Relaxed structures: NaAgC2

In NaAgC2, a fraction x of the Ag atoms was replaced by Au. Every composition used one cell of 12 atoms with 3 of these sites, and the atoms and the lattice relaxed.

NaAgC2 (P4/mmm), relaxed in r2SCAN (our DFT code):
{"group": "P4/mmm", "cell": {"a": 3.719, "c": 5.311}, "sites": [["Ag", "1d", 0.5, 0.5, 0.5], ["C", "2h", 0.5, 0.5, 0.1166], ["Na", "1a", 0, 0, 0]]}

NaAgC2 (started in P4/mmm), relaxed in vdW-DF2 (SIESTA):
{"group": "C2/m", "cell": {"a": 5.352, "b": 5.349, "c": 5.48, "beta": 90.06}, "sites": [["Ag", "2d", 0, 0.5, 0.5], ["C", "4i", 0.0001, 0.5, 0.1164], ["Na", "2a", 0, 0, 0]]}

Na3Ag2AuC6 (C2/m), relaxed in PBEsol (our DFT code):
{"group": "C2/m", "cell": {"a": 11.724, "b": 5.249, "c": 7.421, "beta": 108.39}, "sites": [["Ag", "4i", 0.166, 0, 0.8294], ["Au", "2d", 0, 0.5, 0.5], ["C", "4i", 0.0393, 0, 0.9597], ["C", "4i", 0.1257, 0.5, 0.3754], ["C", "4i", 0.2053, 0.5, 0.2969], ["Na", "2b", 0, 0.5, 0], ["Na", "4i", 0.1658, 0, 0.3324]]}

Na3Ag2AuC6 (C2/m), relaxed in optB86b-vdW (VASP):
{"group": "C2/m", "cell": {"a": 11.793, "b": 5.235, "c": 7.439, "beta": 108.93}, "sites": [["Ag", "4i", 0.1665, 0.5, 0.3302], ["Au", "2a", 0, 0, 0], ["C", "4i", 0.0392, 0.5, 0.4603], ["C", "4i", 0.1259, 0, 0.8753], ["C", "4i", 0.2047, 0, 0.797], ["Na", "2c", 0, 0, 0.5], ["Na", "4i", 0.1655, 0.5, 0.8328]]}

Na3Ag2AuC6 (C2/m), relaxed in vdW-DF2 (SIESTA):
{"group": "C2/m", "cell": {"a": 12.13, "b": 5.351, "c": 7.634, "beta": 109.31}, "sites": [["Ag", "4i", 0.1675, 0.5, 0.3315], ["Au", "2a", 0, 0, 0], ["C", "4i", 0.0393, 0.5, 0.4613], ["C", "4i", 0.1256, 0, 0.8754], ["C", "4i", 0.2035, 0, 0.7971], ["Na", "2c", 0, 0, 0.5], ["Na", "4i", 0.166, 0.5, 0.833]]}

Na3AgAu2C6 (C2/m), relaxed in optB86b-vdW (VASP):
{"group": "C2/m", "cell": {"a": 11.742, "b": 5.234, "c": 7.412, "beta": 108.61}, "sites": [["Ag", "2c", 0, 0, 0.5], ["Au", "4i", 0.1655, 0.5, 0.8339], ["C", "4i", 0.0393, 0.5, 0.9601], ["C", "4i", 0.1287, 0, 0.3703], ["C", "4i", 0.2081, 0, 0.2916], ["Na", "2a", 0, 0, 0], ["Na", "4i", 0.1682, 0.5, 0.3333]]}

NaAuC2 (started in C2/m), relaxed in optB86b-vdW (VASP):
{"group": "P4/mmm", "cell": {"a": 3.703, "c": 5.22}, "sites": [["Au", "1d", 0.5, 0.5, 0.5], ["C", "2h", 0.5, 0.5, 0.1194], ["Na", "1a", 0, 0, 0]]}

NaAuC2 (C2/m), relaxed in vdW-DF2 (SIESTA):
{"group": "C2/m", "cell": {"a": 5.372, "b": 5.37, "c": 5.358, "beta": 90.01}, "sites": [["Au", "2d", 0, 0.5, 0.5], ["C", "4i", 0, 0.5, 0.1188], ["Na", "2a", 0, 0, 0]]}
